Relaxed structures: Fd-3m LaRu2(110) on Im-3m W(110)

1 cell of LaRu2(110) on 6 of W(110), with [1-10] along [1-1-1]; the film is strained by +1.1% and +1.1% in the plane and −1.9% along its normal. The learned potential PET-MAD placed the film on the substrate, for up to three pairs of terminations. DFT then relaxed up to 6 Å on each side of the interface, with the rest of the substrate held and the rest of the film rigid, and the same atoms of each slab alone.

The interface (10 La, 20 Ru and 36 W atoms), relaxed in r2SCAN+rVV10:
66
Lattice="-5.4713 0 0 0 -7.7376 0 0 0 38.4" pbc="T T F"
W -4.559 -6.445 6.766
W -1.823 -6.445 6.766
W -5.47 -3.866 6.766
W -2.735 -3.866 6.766
W -3.647 -1.287 6.766
W -0.911 -1.287 6.766
W -5.47 -7.736 8.917
W -2.734 -7.736 8.917
W -3.646 -5.157 8.917
W -0.911 -5.157 8.917
W -4.558 -2.578 8.917
W -1.823 -2.578 8.917
W -4.559 -6.448 11.145
W -1.824 -6.448 11.145
W -2.736 -3.869 11.145
W 0 -3.869 11.145
W -3.647 -1.29 11.145
W -0.912 -1.29 11.145
W -3.647 -5.159 13.38
W -0.911 -5.158 13.38
W -4.561 -2.577 13.384
W -1.824 -2.578 13.373
W -5.47 -0.001 13.373
W -2.732 -0.002 13.384
W -1.813 -6.452 15.598
W -4.558 -6.449 15.625
W -2.735 -3.866 15.626
W -0.007 -3.863 15.598
W -3.646 -1.289 15.598
W -0.91 -1.289 15.662
W -3.644 -5.158 17.792
W -0.91 -5.157 17.816
W -4.517 -2.569 17.845
W -2.774 -0.007 17.843
W -1.815 -2.547 17.869
W -0.005 -0.03 17.869
Ru -1.832 -6.548 19.775
Ru -5.455 -3.763 19.772
Ru -3.634 -1.292 19.972
Ru -0.904 -1.289 20.31
La -4.727 -6.375 20.78
La -2.562 -3.942 20.801
Ru -5.165 -2.984 22.136
Ru -2.127 -7.225 22.152
Ru -0.852 -5.12 23.324
Ru -3.656 -5.136 23.421
La -2.275 -2.203 23.402
La -4.973 -0.312 23.417
Ru -2.222 -7.031 24.68
Ru -4.956 -3.161 24.68
La -4.961 -6.059 26.004
La -2.225 -4.135 26.005
Ru -3.59 -1.218 26.011
Ru -0.857 -1.239 25.998
Ru -2.163 -6.972 27.322
Ru -4.87 -3.235 27.311
La -2.081 -2.2 28.507
La -4.817 -0.199 28.502
Ru -3.415 -5.055 28.862
Ru -0.84 -5.062 28.903
Ru -4.829 -3.156 29.876
Ru -2.04 -7.104 29.958
Ru -3.535 -1.229 31.049
Ru -0.709 -1.246 31.073
La -4.71 -6.32 31.363
La -2.08 -3.476 31.616

The strained slab of Fd-3m LaRu2(110) alone (10 La and 20 Ru atoms), relaxed in r2SCAN+rVV10:
30
Lattice="-5.4713 0 0 0 -7.7376 0 0 0 25.6" pbc="T T F"
Ru -2.409 -0.152 6.748
Ru -5.102 -3.997 6.864
La -5.135 -6.304 7.212
La -2.395 -4.139 7.431
Ru -3.94 -1.552 7.86
Ru -0.843 -1.536 7.873
Ru -2.451 -7.068 8.977
Ru -5.144 -3.56 9.421
Ru -3.571 -5.338 10.239
Ru -1.038 -5.254 10.424
La -2.353 -2.275 10.513
La -5.105 -0.284 10.461
Ru -2.228 -7.049 11.847
Ru -4.963 -3.18 11.846
La -4.967 -6.078 13.171
La -2.231 -4.153 13.171
Ru -0.864 -1.258 13.165
Ru -3.596 -1.236 13.178
Ru -2.169 -6.99 14.488
Ru -4.877 -3.253 14.477
La -2.088 -2.218 15.673
La -4.824 -0.217 15.668
Ru -3.422 -5.073 16.029
Ru -0.847 -5.08 16.07
Ru -4.835 -3.174 17.043
Ru -2.046 -7.122 17.124
Ru -0.716 -1.264 18.24
Ru -3.542 -1.247 18.216
La -4.716 -6.338 18.53
La -2.087 -3.494 18.782

The interface (10 La, 20 Ru and 36 W atoms), relaxed in r2SCAN+rVV10:
66
Lattice="-5.4713 0 0 0 -7.7376 0 0 0 40.32" pbc="T T F"
W -4.559 -6.445 7.45
W -1.823 -6.445 7.45
W -5.47 -3.866 7.45
W -2.735 -3.866 7.45
W -3.647 -1.287 7.45
W -0.911 -1.287 7.45
W -5.47 -7.736 9.601
W -2.734 -7.736 9.601
W -3.646 -5.157 9.601
W -0.911 -5.157 9.601
W -4.558 -2.578 9.601
W -1.823 -2.578 9.601
W -4.559 -6.448 11.829
W -1.824 -6.448 11.829
W -2.736 -3.869 11.829
W 0 -3.869 11.829
W -3.647 -1.29 11.829
W -0.912 -1.29 11.829
W -2.732 -7.737 14.056
W -3.646 -5.152 14.062
W -0.906 -5.157 14.06
W -4.563 -2.575 14.056
W -1.828 -2.576 14.072
W -5.464 -0.003 14.064
W -4.538 -6.443 16.279
W -1.815 -6.444 16.281
W -2.739 -3.854 16.285
W -0.007 -3.859 16.304
W -3.643 -1.291 16.345
W -0.919 -1.295 16.305
W -0.893 -5.126 18.446
W -2.703 -7.715 18.53
W -0.022 -7.726 18.475
W -3.62 -5.149 18.477
W -4.553 -2.54 18.522
W -1.826 -2.588 18.65
Ru -4.619 -6.612 20.512
Ru -3.508 -1.274 20.632
Ru -0.864 -1.202 20.623
La -1.989 -5.879 21.315
La -4.93 -3.692 21.342
Ru -2.201 -2.529 22.448
Ru -4.789 -6.399 22.89
Ru -3.373 -4.477 23.9
Ru -0.882 -4.497 23.924
La -4.935 -1.633 23.892
La -2.167 -7.554 24.046
Ru -4.93 -6.397 25.328
Ru -2.209 -2.514 25.251
La -2.183 -5.384 26.622
La -4.918 -3.459 26.622
Ru -3.551 -0.564 26.615
Ru -0.812 -0.543 26.628
Ru -4.91 -6.323 27.872
Ru -2.162 -2.474 27.945
La -2.157 -7.285 29.219
La -4.888 -1.54 29.201
Ru -3.505 -4.48 29.442
Ru -0.801 -4.496 29.43
Ru -2.147 -2.616 30.502
Ru -4.877 -6.258 30.594
Ru -3.361 -0.727 31.824
Ru -0.916 -0.719 31.835
La -2.14 -5.653 32.236
La -4.887 -3.183 32.157
Ru -4.866 -6.884 32.899

The strained slab of Fd-3m LaRu2(110) alone (10 La and 20 Ru atoms), relaxed in r2SCAN+rVV10:
30
Lattice="-5.4713 0 0 0 -7.7376 0 0 0 25.6" pbc="T T F"
Ru -4.867 -6.92 6.498
La -4.88 -3.148 7.229
La -2.138 -5.564 7.258
Ru -3.346 -0.661 7.624
Ru -0.925 -0.654 7.62
Ru -4.875 -6.16 8.754
Ru -2.146 -2.66 8.794
Ru -3.491 -4.478 9.934
Ru -0.79 -4.485 9.935
La -4.888 -1.524 10.238
La -2.149 -7.321 10.265
Ru -4.882 -6.269 11.52
Ru -2.149 -2.547 11.452
La -2.139 -5.386 12.816
La -4.874 -3.461 12.817
Ru -3.507 -0.566 12.81
Ru -0.767 -0.545 12.823
Ru -4.865 -6.325 14.067
Ru -2.118 -2.476 14.14
La -2.112 -7.287 15.413
La -4.844 -1.542 15.396
Ru -3.461 -4.482 15.637
Ru -0.757 -4.498 15.625
Ru -2.102 -2.619 16.697
Ru -4.833 -6.26 16.789
Ru -3.317 -0.729 18.019
Ru -0.872 -0.721 18.029
La -2.096 -5.655 18.431
La -4.843 -3.185 18.352
Ru -4.822 -6.886 19.094

The interface (10 La, 20 Ru and 36 W atoms), relaxed in r2SCAN+rVV10:
66
Lattice="-5.4713 0 0 0 -7.7376 0 0 0 38.4" pbc="T T F"
W -4.559 -6.445 6.683
W -1.823 -6.445 6.683
W -5.47 -3.866 6.683
W -2.735 -3.866 6.683
W -3.647 -1.287 6.683
W -0.911 -1.287 6.683
W -5.47 -7.736 8.835
W -2.734 -7.736 8.835
W -3.646 -5.157 8.835
W -0.911 -5.157 8.835
W -4.558 -2.578 8.835
W -1.823 -2.578 8.835
W -4.559 -6.448 11.062
W -1.824 -6.448 11.062
W -2.736 -3.869 11.062
W 0 -3.869 11.062
W -3.647 -1.29 11.062
W -0.912 -1.29 11.062
W -3.65 -5.159 13.294
W -0.914 -5.159 13.29
W -4.566 -2.575 13.291
W -1.833 -2.571 13.304
W -5.467 -0.008 13.304
W -2.734 -0.005 13.29
W -4.548 -6.462 15.509
W -1.806 -6.462 15.512
W -2.756 -3.856 15.51
W -0.028 -3.856 15.511
W -3.653 -1.291 15.595
W -0.918 -1.29 15.574
W -3.654 -5.159 17.603
W -0.916 -5.16 17.618
W -4.606 -2.557 17.767
W -2.706 -0.021 17.771
W -5.446 -7.678 17.868
W -1.869 -2.643 17.873
Ru -3.672 -1.279 19.861
Ru -0.94 -1.288 19.869
La -2.251 -6.123 20.386
La -5.057 -4.173 20.378
Ru -5.004 -7.327 21.329
Ru -2.362 -2.997 21.33
Ru -3.7 -5.158 22.827
Ru -0.961 -5.164 22.783
La -5.08 -2.208 22.838
La -2.338 -0.386 22.837
Ru -5.084 -7.058 23.985
Ru -2.322 -3.279 23.994
La -2.33 -6.129 25.408
La -5.066 -4.204 25.408
Ru -3.698 -1.309 25.401
Ru -0.959 -1.288 25.414
Ru -5.061 -7.099 26.738
Ru -2.327 -3.232 26.738
La -5.053 -2.279 28.149
Ru -3.668 -5.161 28.215
Ru -0.947 -5.18 28.208
La -2.317 -0.318 28.154
Ru -5.034 -6.873 29.407
Ru -2.306 -3.446 29.407
Ru -3.682 -1.308 30.746
Ru -0.914 -1.291 30.747
La -2.295 -6.324 31.228
La -5.038 -4.014 31.212
Ru -5.024 -7.226 31.765
Ru -2.282 -3.057 31.764

The strained slab of Fd-3m LaRu2(110) alone (10 La and 20 Ru atoms), relaxed in r2SCAN+rVV10:
30
Lattice="-5.4713 0 0 0 -7.7376 0 0 0 25.6" pbc="T T F"
La -4.95 -3.555 6.735
La -2.06 -6.461 6.905
Ru -3.801 -1.394 7.369
Ru -1.187 -1.304 7.42
Ru -4.921 -7.113 8.301
Ru -2.291 -3.398 8.542
Ru -3.876 -5.193 9.412
Ru -0.913 -5.158 9.478
La -5.092 -2.263 9.927
La -2.324 -0.248 9.893
Ru -5.107 -6.995 11.115
Ru -2.415 -3.243 11.064
La -2.451 -6.126 12.437
La -5.186 -4.201 12.438
Ru -3.819 -1.306 12.431
Ru -1.08 -1.285 12.444
Ru -5.182 -7.096 13.767
Ru -2.448 -3.228 13.768
Ru -3.788 -5.158 15.244
Ru -1.067 -5.177 15.238
La -5.173 -2.276 15.179
La -2.437 -0.315 15.183
Ru -5.155 -6.87 16.436
Ru -2.427 -3.443 16.437
Ru -3.803 -1.305 17.775
Ru -1.035 -1.288 17.776
La -5.159 -4.011 18.242
La -2.416 -6.322 18.258
Ru -5.144 -7.223 18.795
Ru -2.402 -3.054 18.793
